Relaxed structures: Ag(111) on TaN-ended TaN(10−11) (tungsten carbide structure)

The metal film is strained to fit the substrate, and the learned potential PET-MAD placed it. DFT then relaxed the substrate's upper half and the film's two nearest planes, with the rest of the film rigid.

The substrate's slab alone (25 N and 25 Ta atoms), relaxed in r2SCAN+rVV10:
50
Lattice="5.153 -2.7372 0 5.0826 8.2117 0 0 0 28.4324" pbc="T T F"
Ta 2.231 0.85 5.5
Ta 6.339 0.85 5.5
Ta 5.294 3.588 5.5
Ta 4.25 6.325 5.5
Ta 8.358 6.325 5.5
N 0.232 0.087 5.837
N 4.34 0.087 5.837
N 3.295 2.825 5.837
N 7.404 2.825 5.837
N 6.359 5.562 5.837
Ta 5.299 -1.114 7.373
Ta 4.254 1.623 7.373
Ta 3.21 4.36 7.373
Ta 7.318 4.36 7.373
Ta 6.273 7.097 7.373
N 2.211 0.843 7.665
N 6.319 0.843 7.665
N 5.274 3.58 7.665
N 4.23 6.318 7.665
N 8.338 6.318 7.665
Ta 3.204 -0.345 9.279
Ta 2.16 2.392 9.279
Ta 6.268 2.392 9.279
Ta 5.223 5.13 9.279
Ta 9.332 5.13 9.279
N 5.259 -1.129 9.597
N 4.214 1.608 9.597
N 3.169 4.346 9.597
N 7.278 4.346 9.597
N 6.233 7.083 9.597
Ta 1.105 0.423 11.195
Ta 5.213 0.423 11.195
Ta 4.169 3.161 11.195
Ta 8.277 3.161 11.195
Ta 7.232 5.898 11.195
N 3.166 -0.358 11.507
N 2.121 2.38 11.507
N 6.229 2.38 11.507
N 5.184 5.117 11.507
N 9.293 5.117 11.507
Ta 4.241 -1.514 13.068
Ta 3.196 1.223 13.068
Ta 7.305 1.223 13.068
Ta 6.26 3.961 13.068
Ta 5.215 6.698 13.068
N 0.96 0.37 13.332
N 5.068 0.37 13.332
N 4.023 3.107 13.332
N 8.132 3.107 13.332
N 7.087 5.844 13.332

The strained film alone (32 Ag atoms), relaxed in r2SCAN+rVV10:
32
Lattice="5.153 -2.7372 0 5.0826 8.2117 0 0 0 28.4324" pbc="T T F"
Ag 6.191 -0.64 15.542
Ag 3.615 0.728 15.542
Ag 6.174 2.097 15.542
Ag 3.597 3.466 15.542
Ag 8.732 3.466 15.542
Ag 6.156 4.834 15.542
Ag 8.715 6.203 15.542
Ag 6.138 7.572 15.542
Ag 5.264 -2.01 17.91
Ag 2.688 -0.642 17.91
Ag 5.247 0.727 17.91
Ag 2.67 2.095 17.91
Ag 7.806 2.095 17.91
Ag 5.229 3.464 17.91
Ag 7.788 4.833 17.91
Ag 5.211 6.201 17.91
Ag 4.297 -0.641 20.27
Ag 1.721 0.728 20.27
Ag 6.856 0.728 20.27
Ag 4.28 2.096 20.27
Ag 6.839 3.465 20.27
Ag 4.262 4.834 20.27
Ag 9.397 4.833 20.27
Ag 6.821 6.202 20.27
Ag 6.009 -0.641 22.623
Ag 3.433 0.728 22.623
Ag 5.992 2.096 22.623
Ag 3.415 3.465 22.623
Ag 8.55 3.465 22.623
Ag 5.974 4.833 22.623
Ag 8.533 6.202 22.623
Ag 5.956 7.571 22.623
